Relaxed surfaces of SnSi (P63mc)

Miller indices refer to the conventional cell with roughly a = 4.2 Å, c = 7.0 Å. A slab's termination, or an adsorbate's site, needn't be the most stable one. Unless it was free, the lattice is the bulk crystal's, which may come from another functional.

A (10-10) slab (8 Si and 8 Sn atoms), relaxed in r2SCAN:
16
Lattice="4.2394 0 0 0 6.9932 0 0 0 26.518" pbc="T T F"
Si 2.12 2.705 6.892
Sn 2.12 0.32 7.678
Sn 0 3.372 8.286
Si 0 6.006 8.35
Si 0 2.585 10.783
Sn 0 6.962 10.837
Sn 2.12 3.442 12.016
Si 2.12 6.058 12.048
Si 2.12 2.561 14.47
Sn 2.12 6.939 14.502
Sn 0 3.465 15.681
Si 0 6.081 15.735
Si 0 2.51 18.168
Sn 0 6.869 18.233
Sn 2.12 3.816 18.84
Si 2.12 6.201 19.626

A (11-20) slab (14 Si and 14 Sn atoms), relaxed in r2SCAN:
28
Lattice="6.9932 0 0 0 7.3428 0 0 0 26.9981" pbc="T T F"
Si 6.11 2.312 6.911
Si 2.613 5.031 6.911
Sn 3.717 2.829 7.632
Sn 0.22 4.514 7.632
Si 2.561 1.19 9.25
Sn 6.946 1.27 9.194
Sn 3.449 6.073 9.194
Si 6.058 6.153 9.25
Sn 3.464 2.442 11.383
Si 6.081 2.446 11.362
Si 2.584 4.897 11.362
Sn 6.96 4.901 11.383
Si 2.574 1.206 13.499
Sn 6.953 1.242 13.499
Sn 3.456 6.101 13.499
Si 6.07 6.137 13.499
Sn 3.464 2.442 15.615
Si 6.081 2.446 15.637
Si 2.584 4.897 15.637
Sn 6.96 4.901 15.615
Si 2.561 1.19 17.749
Si 6.058 6.153 17.749
Sn 6.946 1.27 17.804
Sn 3.449 6.073 17.804
Sn 3.717 2.829 19.366
Sn 0.22 4.514 19.366
Si 6.11 2.312 20.087
Si 2.613 5.031 20.087

A (21-30) slab (16 Si and 16 Sn atoms), relaxed in r2SCAN:
32
Lattice="6.9932 0 0 0 11.2163 0 0 0 24.9187" pbc="T T F"
Si 6.26 0.535 7.48
Si 2.628 5.481 7.702
Sn 3.725 0.344 7.894
Sn 0.207 5.11 8.393
Si 6.01 2.713 8.576
Sn 3.424 3.17 8.667
Si 2.597 9.628 9.317
Sn 6.967 9.798 9.292
Si 6.073 7.19 9.644
Sn 3.429 7.097 9.675
Si 2.569 2.389 10.989
Sn 6.942 2.367 11.009
Sn 3.472 11.178 11.281
Si 6.081 11.159 11.34
Si 2.577 6.387 12.101
Sn 6.941 6.425 12.07
Sn 3.444 3.99 12.849
Si 6.074 4.028 12.818
Si 2.584 10.472 13.579
Sn 6.968 10.454 13.638
Sn 3.445 8.048 13.909
Si 6.066 8.026 13.93
Sn 6.925 3.318 15.243
Si 2.576 3.225 15.275
Sn 3.47 0.618 15.626
Si 6.094 0.787 15.602
Sn 6.921 7.245 16.251
Si 2.513 7.702 16.343
Sn 3.703 5.305 16.526
Sn 0.229 10.071 17.025
Si 6.124 4.934 17.216
Si 2.763 9.881 17.439

A (10-11) slab (20 Si and 20 Sn atoms), relaxed in r2SCAN with the first 20 atoms held:
40
Lattice="8.1779 0 0 -2.1977 8.189 0 0 0 30.5333" pbc="T T F"
Si 1.932 2.713 11.607
Si 0.833 6.808 11.607
Si 6.021 1.616 12.148
Si 4.922 5.71 12.148
Sn 5.675 3.718 13.641
Sn 4.576 7.812 13.641
Sn 1.586 2.62 14.183
Sn 0.487 6.715 14.183
Si 0.833 0.224 14.857
Si -0.266 4.318 14.857
Si 3.823 3.221 15.399
Si 2.724 7.315 15.399
Sn 4.576 1.228 16.892
Sn 3.477 5.323 16.892
Sn 0.487 0.131 17.434
Sn -0.611 4.225 17.434
Si 6.813 1.828 18.108
Si 5.714 5.923 18.108
Si 2.724 0.731 18.65
Si 1.625 4.826 18.65
Sn 1.38 1.708 7.365
Si 2.696 4.978 8.204
Si 3.906 1.205 8.31
Sn 3.503 7.475 8.333
Sn 4.922 3.604 8.443
Si -0.786 4.144 8.699
Si 5.968 8.169 8.877
Sn -1.368 6.145 10.341
Sn -0.321 2.155 10.376
Sn 2.693 5.115 10.898
Sn 3.781 1.015 10.957
Sn 1.667 7.001 20.036
Sn 2.319 2.852 20.166
Sn 5.644 5.762 20.695
Sn 6.376 1.919 20.811
Si 0.089 5.211 21.342
Si 3.828 7.53 21.45
Si 4.393 3.648 21.583
Si 0.335 2.975 21.94
Sn 2.678 5.488 22.908

A (11-22) slab (14 Si and 14 Sn atoms), relaxed in r2SCAN with the first 12 atoms held:
28
Lattice="7.3428 0 0 0 8.1779 0 0 0 26.5118" pbc="T T F"
Sn 2.448 3.784 10.765
Sn 1.224 7.873 10.765
Si 1.224 1.932 12.121
Si 2.448 6.021 12.121
Sn 6.119 2.685 12.578
Sn 4.895 6.774 12.578
Si 4.895 0.833 13.934
Si 6.119 4.922 13.934
Sn 2.448 1.586 14.391
Sn 1.224 5.675 14.391
Si 2.448 3.823 15.747
Si 1.224 7.912 15.747
Sn 0.607 1.523 7.532
Sn 3.065 5.612 7.532
Si 1.068 3.993 8.464
Si 2.603 8.082 8.464
Sn 5.116 0.891 8.883
Sn 5.899 4.98 8.883
Si 4.901 3.06 10.315
Si 6.113 7.148 10.315
Sn 6.099 0.674 16.19
Sn 4.916 4.763 16.19
Si 5.729 2.809 17.698
Si 5.285 6.898 17.698
Si 3.275 2.554 17.946
Si 0.396 6.643 17.946
Sn 0.945 3.965 18.08
Sn 2.726 8.054 18.08

A (20-21) slab (28 Si and 28 Sn atoms), relaxed in r2SCAN with the first 20 atoms held:
56
Lattice="8.4788 0 0 2.1197 14.4603 0 0 0 26.7089" pbc="T T F"
Si 4.239 1.289 11.355
Si 8.479 1.289 11.355
Si 4.239 12.056 11.651
Si 8.479 12.056 11.651
Sn 4.239 5.523 12.467
Sn 8.479 5.523 12.467
Sn 2.12 1.83 12.763
Sn 6.359 1.83 12.763
Si 4.239 8.053 13.131
Si 8.479 8.053 13.131
Si 2.12 4.36 13.427
Si 6.359 4.36 13.427
Sn 4.239 12.287 14.242
Sn 8.479 12.287 14.242
Sn 2.12 8.594 14.538
Sn 6.359 8.594 14.538
Si 2.12 0.357 14.906
Si 6.359 0.357 14.906
Si 2.12 11.124 15.202
Si 6.359 11.124 15.202
Sn 6.716 10.355 7.214
Si 2.11 2.26 7.504
Sn 4.116 14.196 7.806
Sn 9.487 10.717 8.038
Si 6.414 12.913 8.058
Si 10.127 13.262 8.11
Si 5.969 0.096 8.414
Sn 2.182 6.415 8.412
Sn 4.166 2.611 9.125
Sn 8.745 2.759 9.245
Sn 6.409 6.426 9.4
Si 2.104 8.876 9.533
Si 6.352 9.025 9.556
Si 4.166 5.225 9.798
Si 8.695 5.309 9.819
Sn 2.109 13.245 10.736
Sn 6.384 13.235 10.712
Sn 4.198 9.54 10.951
Sn 8.464 9.516 11.004
Sn 6.237 4.482 15.998
Sn 2.263 4.469 16.053
Sn 4.263 0.998 16.328
Sn 8.432 0.875 16.387
Si 2.116 7.012 16.649
Si 6.338 7.042 16.643
Si 8.511 3.462 17.006
Si 4.286 3.425 17.377
Sn 4.214 8.109 17.659
Sn 2.062 11.273 17.834
Si 7.472 13.554 17.772
Sn 6.318 11.222 17.863
Sn 8.477 7.265 18.164
Si 8.441 9.809 18.237
Si 9.664 13.705 18.282
Si 4.176 10.251 19.041
Sn 7.365 4.58 19.08

A (20-21) slab (28 Si and 28 Sn atoms), relaxed in r2SCAN with the first 20 atoms held:
56
Lattice="8.4788 0 0 2.1197 14.4603 0 0 0 26.7089" pbc="T T F"
Si 4.239 1.289 11.355
Si 8.479 1.289 11.355
Si 4.239 12.056 11.651
Si 8.479 12.056 11.651
Sn 4.239 5.523 12.467
Sn 8.479 5.523 12.467
Sn 2.12 1.83 12.763
Sn 6.359 1.83 12.763
Si 4.239 8.053 13.131
Si 8.479 8.053 13.131
Si 2.12 4.36 13.427
Si 6.359 4.36 13.427
Sn 4.239 12.287 14.242
Sn 8.479 12.287 14.242
Sn 2.12 8.594 14.538
Sn 6.359 8.594 14.538
Si 2.12 0.357 14.906
Si 6.359 0.357 14.906
Si 2.12 11.124 15.202
Si 6.359 11.124 15.202
Sn 6.732 10.373 7.218
Si 2.128 2.274 7.463
Sn 4.137 14.197 7.767
Sn 9.497 10.736 8.044
Si 6.429 12.934 8.063
Si 10.149 13.282 8.098
Sn 2.184 6.427 8.404
Si 5.992 0.1 8.507
Sn 4.149 2.618 9.129
Sn 8.847 2.771 9.272
Sn 6.405 6.422 9.393
Si 2.114 8.884 9.531
Si 6.361 9.024 9.554
Si 4.159 5.226 9.795
Si 8.7 5.32 9.816
Sn 2.111 13.246 10.726
Sn 6.38 13.237 10.713
Sn 4.208 9.54 10.952
Sn 8.474 9.515 11.002
Sn 6.236 4.486 15.997
Sn 2.264 4.474 16.053
Sn 4.263 1.001 16.327
Sn 8.432 0.88 16.386
Si 2.113 7.015 16.65
Si 6.335 7.044 16.643
Si 8.511 3.465 17.004
Si 4.288 3.426 17.378
Sn 4.212 8.11 17.663
Sn 2.06 11.267 17.835
Si 7.466 13.555 17.773
Sn 6.32 11.221 17.864
Sn 8.473 7.265 18.165
Si 8.44 9.81 18.273
Si 9.659 13.7 18.267
Si 4.176 10.252 19.044
Sn 7.359 4.581 19.081
